Relaxed point defects in EuB2O4 (C2/c)

Each is one defect in a periodic cell, named by the atoms that it adds and removes. Nearby atoms may have rearranged, and its site needn't be the most stable one. Unless it was free, the lattice is the bulk crystal's, which may come from another functional.

One B vacancy (B31Eu16O64, net moment 109 μB), relaxed in r2SCAN:
111
Lattice="-0.8953 8.7751 4.9982 -0.8953 -8.7751 4.9982 11.8723 0 14.9696" pbc="T T T"
O 0.487 -1.439 2.663
Eu 1.112 1.2 2.738
O 1.299 -3.243 3.988
O 1.33 3.149 4.158
O 2.793 -0.12 4.333
O 0.092 1.386 5.141
Eu 0.566 -1.245 5.227
B 0.748 2.579 5.263
B 3.357 0.006 5.732
O 0.875 -5.571 6.477
O 0.908 3.175 6.489
B 1.705 -4.358 6.713
O 0.868 -3.154 6.664
B 1.702 4.413 6.715
O 0.838 5.593 6.654
O 2.331 0.047 6.836
B 4.342 -1.808 7.184
O -0.388 -1.414 7.667
Eu 0.162 1.206 7.737
B 0.278 -2.604 7.772
B 0.248 6.138 7.768
O 2.278 -4.468 8.109
O 2.293 4.333 8.104
B 2.914 -0.04 8.228
O 3.78 -1.216 8.294
O 3.706 1.203 8.451
O 0.423 -3.21 8.991
B 1.261 -4.415 9.215
O 0.52 3.099 9.173
B 1.273 4.347 9.219
O 1.899 -0.116 9.343
Eu 4.041 -3.167 9.688
B 3.857 1.799 9.677
Eu 4.035 5.61 9.743
O 4.503 -5.779 9.781
O 4.509 2.998 9.788
Eu -0.291 -1.224 10.245
O -0.775 1.367 10.161
B -0.133 2.576 10.257
O 1.834 -4.295 10.607
O 1.839 4.485 10.613
B 2.48 0.002 10.729
O 3.265 -7.535 10.78
O 3.295 1.224 10.788
O 3.332 -1.196 10.963
O 3.317 7.597 10.964
O 7.265 -1.232 11.47
O 7.149 1.185 11.623
B 8.037 0.021 11.687
O 1.457 0.036 11.837
Eu 3.502 -5.584 12.197
B 3.484 -1.803 12.185
Eu 3.555 3.201 12.204
O 4.146 -2.995 12.295
O 4.034 5.75 12.284
O 5.945 -5.801 12.624
O 5.985 2.983 12.638
B 6.607 1.768 12.738
Eu 6.707 -3.23 12.756
O 8.626 -0.051 13.083
B 2.033 -0.053 13.23
O 2.898 -1.238 13.293
O 2.831 1.184 13.451
O 6.669 -7.634 13.95
O 6.723 1.147 13.952
O 6.781 7.505 14.13
O 8.411 -4.61 14.245
O 6.815 -1.265 14.152
B 7.602 -0.025 14.2
Eu 10.364 1.437 14.549
O 8.119 4.02 14.593
B 2.957 1.797 14.671
O 10.929 -1.416 14.803
O 5.578 -3.035 15.104
Eu 6.153 -5.616 15.211
O 5.582 5.725 15.174
B 6.221 6.933 15.239
B 6.235 -1.848 15.262
Eu 6.125 3.142 15.252
O 8.157 0.138 15.589
B 8.878 -4.502 15.691
B 8.855 4.353 15.728
O 9.662 -3.191 15.785
O 9.882 3.261 15.996
O 7.744 -4.574 16.481
O 6.401 -1.257 16.483
O 6.186 1.157 16.609
B 7.123 0.019 16.689
O 7.922 4.388 16.92
Eu 9.859 -1.167 17.125
B 10.207 -6.16 17.185
O 10.577 1.341 17.228
B 9.989 2.588 17.168
B 5.652 1.742 17.727
Eu 6.496 -3.38 17.898
O 7.693 0.018 18.078
B 8.535 4.285 18.231
O 10.276 -5.552 18.347
O 9.448 3.121 18.3
O 8.638 -2.624 18.369
O 9.349 5.525 18.477
B 6.666 -0.033 19.181
B 9.123 -2.413 19.584
Eu 9.404 1.185 19.682
B 9.397 6.133 19.704
O 10.004 -1.329 19.828
O 7.25 0.108 20.567
O 8.713 -3.124 20.702
O 8.931 3.138 20.95
O 9.649 1.203 22.131
Eu 8.989 -1.255 22.192
